Relaxed structures: Fm-3m LaBi(100) on Fm-3m CdF2(111)

3 cells of LaBi(100) on 5 of CdF2(111), with [001] along [1-21]; the film is strained by −0.7% and −4.4% in the plane and +0.5% along its normal. The learned potential PET-MAD placed the film on the substrate, for up to three pairs of terminations. DFT then relaxed up to 6 Å on each side of the interface, with the rest of the substrate held and the rest of the film rigid, and the same atoms of each slab alone.

The interface (12 Bi, 30 Cd, 60 F and 12 La atoms), relaxed in r2SCAN+rVV10:
114
Lattice="0 6.5872 0 -9.5078 -3.2936 0 0 0 43.2" pbc="T T F"
F -9.506 -3.29 6.651
F -7.605 0.004 6.651
F -3.802 0.004 6.651
F -5.703 3.297 6.651
F -1.9 3.297 6.651
Cd -7.603 -2.194 7.429
Cd -9.504 1.1 7.429
Cd -5.701 1.1 7.429
Cd -1.898 1.1 7.429
Cd -3.8 4.394 7.429
F -9.506 -1.096 8.225
F -5.703 -1.096 8.225
F -7.604 2.197 8.225
F -3.801 2.197 8.225
F -1.899 5.491 8.225
F -7.605 -2.195 9.768
F -9.507 1.099 9.768
F -5.704 1.099 9.768
F -1.9 1.099 9.768
F -3.802 4.393 9.768
Cd -5.704 -1.098 10.531
Cd -7.606 2.196 10.531
Cd -3.803 2.196 10.531
Cd 0.001 2.196 10.531
Cd -1.901 5.489 10.531
F -7.607 0 11.314
F -3.803 0 11.314
F 0 0 11.314
F -5.705 3.293 11.314
F -1.902 3.293 11.314
F -5.705 -1.098 12.853
F -7.606 2.196 12.853
F -3.803 2.196 12.853
F 0 2.196 12.853
F -1.902 5.489 12.853
Cd -7.606 0 13.629
Cd -3.803 0 13.629
Cd 0 0 13.629
Cd -5.705 3.294 13.629
Cd -1.902 3.294 13.629
F -7.606 -2.196 14.405
F -5.705 1.098 14.405
F -1.902 1.098 14.405
F -3.803 4.391 14.405
F 0 4.391 14.405
F -7.606 0 15.958
F -3.803 0 15.958
F 0 0 15.958
F -5.705 3.294 15.958
F -1.902 3.294 15.958
Cd -7.606 -2.196 16.734
Cd -5.705 1.098 16.734
Cd -1.902 1.098 16.734
Cd -3.803 4.391 16.734
Cd 0 4.391 16.734
F -5.705 -1.098 17.511
F -7.606 2.196 17.511
F -3.803 2.196 17.511
F 0 2.196 17.511
F -1.902 5.489 17.511
F -7.613 -2.188 19.042
F -5.692 1.122 19.049
F -9.475 1.124 19.089
F -1.904 1.051 19.077
F -3.839 4.41 19.093
Cd -1.902 5.496 19.742
Cd -9.42 -1.073 19.854
Cd -5.753 -1.107 19.878
Cd -7.557 2.187 19.887
Cd -3.884 2.22 19.859
F -1.895 3.189 20.463
F -7.515 0.048 20.646
F -3.922 0.027 20.67
F -9.392 3.33 20.666
F -5.805 3.358 20.688
F -1.899 5.381 21.918
F -9.319 -0.917 22.238
F -3.971 2.379 22.222
F -7.53 2.119 22.537
F -5.792 -1.147 22.564
Cd -1.892 3.204 22.682
Cd -3.753 -0.093 22.882
Cd -0.049 6.497 22.876
F -1.901 1.055 23.207
Cd -5.678 3.325 23.446
Cd -7.639 0.033 23.497
F -3.208 4.524 23.99
F -0.579 4.529 23.993
F -8.018 -2.348 24.127
F -5.278 0.984 24.125
La -1.897 4.295 26.071
Bi -8.198 0.815 26.4
Bi -1.896 0.976 26.355
Bi -5.106 4.119 26.38
La -8.252 -2.439 26.478
La -5.046 0.862 26.474
La -8.239 0.826 29.747
La -1.89 0.854 29.713
La -5.048 4.124 29.738
Bi -1.889 4.157 29.658
Bi -8.225 -2.468 29.793
Bi -5.061 0.831 29.791
La -8.228 -2.455 33.085
Bi -8.227 0.836 33.053
La -5.058 0.839 33.085
Bi -1.889 0.836 33.053
Bi -5.058 4.13 33.053
La -1.889 4.133 33.085
La -8.226 0.841 36.268
La -1.888 0.841 36.268
La -5.057 4.135 36.268
Bi -8.225 -2.453 36.405
Bi -5.056 0.841 36.405
Bi -1.887 4.135 36.405

The strained slab of Fm-3m LaBi(100) alone (12 Bi and 12 La atoms), relaxed in r2SCAN+rVV10:
24
Lattice="0 6.5872 0 -9.5078 -3.2936 0 0 0 23.04" pbc="T T F"
Bi -8.207 0.865 6.467
Bi -1.869 0.865 6.467
Bi -5.038 4.158 6.467
La -8.207 -2.429 6.633
La -5.038 0.865 6.633
La -1.869 4.158 6.633
Bi -8.208 -2.431 9.888
La -8.208 0.863 9.852
Bi -5.039 0.863 9.888
La -1.869 0.863 9.852
La -5.038 4.157 9.853
Bi -1.869 4.156 9.888
La -8.208 -2.432 13.209
Bi -8.208 0.859 13.176
La -5.039 0.862 13.209
Bi -1.87 0.859 13.176
Bi -5.039 4.153 13.176
La -1.87 4.156 13.209
La -8.207 0.864 16.392
La -1.868 0.864 16.392
La -5.038 4.158 16.392
Bi -8.206 -2.43 16.528
Bi -5.037 0.864 16.528
Bi -1.867 4.157 16.528
